Relaxed crystal structures

Sc4AsS3 (I4/mmm), relaxed in r2SCAN+rVV10:
{"group": "I4/mmm", "cell": {"a": 5.268, "c": 10.521}, "sites": [["Sc", "4c", 0, 0.5, 0], ["Sc", "4e", 0, 0, 0.2512], ["As", "2a", 0, 0, 0], ["S", "2b", 0, 0, 0.5], ["S", "4d", 0, 0.5, 0.25]]}

Sc4AsS3 (I4/mmm), relaxed in PBEsol:
{"group": "I4/mmm", "cell": {"a": 5.222, "c": 10.425}, "sites": [["Sc", "4c", 0, 0.5, 0], ["Sc", "4e", 0, 0, 0.2529], ["As", "2a", 0, 0, 0], ["S", "2b", 0, 0, 0.5], ["S", "4d", 0, 0.5, 0.25]]}

Rh4Zn3As (P4/mmm), relaxed in r2SCAN+rVV10:
{"group": "P4/mmm", "cell": {"a": 4.218, "c": 5.966}, "sites": [["Rh", "4i", 0, 0.5, 0.2579], ["Zn", "1a", 0, 0, 0], ["Zn", "1b", 0, 0, 0.5], ["Zn", "1c", 0.5, 0.5, 0], ["As", "1d", 0.5, 0.5, 0.5]]}

Rh4Zn3As (P4/mmm), relaxed in PBEsol:
{"group": "P4/mmm", "cell": {"a": 4.212, "c": 5.976}, "sites": [["Rh", "4i", 0, 0.5, 0.258], ["Zn", "1a", 0, 0, 0], ["Zn", "1b", 0, 0, 0.5], ["Zn", "1c", 0.5, 0.5, 0], ["As", "1d", 0.5, 0.5, 0.5]]}

La4AsTe3 (Cmmm), relaxed in r2SCAN+rVV10:
{"group": "Cmmm", "cell": {"a": 9.102, "b": 12.792, "c": 4.493}, "sites": [["La", "4g", 0.2717, 0, 0], ["La", "4j", 0, 0.2624, 0.5], ["As", "2c", 0.5, 0, 0.5], ["Te", "2d", 0, 0, 0.5], ["Te", "4e", 0.25, 0.25, 0]]}

Rh4Si3As (Pm), relaxed in r2SCAN+rVV10:
{"group": "Pm", "cell": {"a": 5.49, "b": 3.32, "c": 6.207, "beta": 90.12}, "sites": [["Rh", "1a", 0, 0, 0], ["Rh", "1a", 0.4959, 0, 0.9001], ["Rh", "1b", 0.4987, 0.5, 0.4903], ["Rh", "1b", 1.0005, 0.5, 0.396], ["Si", "1a", 0.1931, 0, 0.6207], ["Si", "1a", 0.6797, 0, 0.262], ["Si", "1b", 0.318, 0.5, 0.1283], ["As", "1b", 0.8202, 0.5, 0.7645]]}

RhSi (Pnma), relaxed in r2SCAN+rVV10:
{"group": "Pnma", "cell": {"a": 5.537, "b": 3.073, "c": 6.373}, "sites": [["Rh", "4c", 0.0023, 0.25, 0.2022], ["Si", "4c", 0.1839, 0.25, 0.5564]]}

Pr4AsS3 (Pm-3m), relaxed in r2SCAN+rVV10:
{"group": "Pm-3m", "cell": {"a": 5.865}, "sites": [["Pr", "1a", 0, 0, 0], ["Pr", "3c", 0, 0.5, 0.5], ["As", "1b", 0.5, 0.5, 0.5], ["S", "3d", 0.5, 0, 0]]}

Sc4AsS3 (R-3m), relaxed in r2SCAN+rVV10:
{"group": "R-3m", "cell": {"a": 3.732, "c": 36.238}, "sites": [["Sc", "6c", 0, 0, 0.1268], ["Sc", "6c", 0, 0, 0.3766], ["As", "3a", 0, 0, 0], ["S", "6c", 0, 0, 0.248], ["S", "3b", 0, 0, 0.5]]}

Sc4SeS3 (R-3m), relaxed in r2SCAN+rVV10:
{"group": "R-3m", "cell": {"a": 3.712, "c": 36.548}, "sites": [["Sc", "6c", 0, 0, 0.124], ["Sc", "6c", 0, 0, 0.3809], ["Se", "3a", 0, 0, 0], ["S", "6c", 0, 0, 0.248], ["S", "3b", 0, 0, 0.5]]}

Rh4Zn3As (Im-3m), relaxed in r2SCAN+rVV10:
{"group": "Im-3m", "cell": {"a": 5.964}, "sites": [["Rh", "8c", 0.25, 0.25, 0.25], ["Zn", "6b", 0, 0.5, 0.5], ["As", "2a", 0, 0, 0]]}
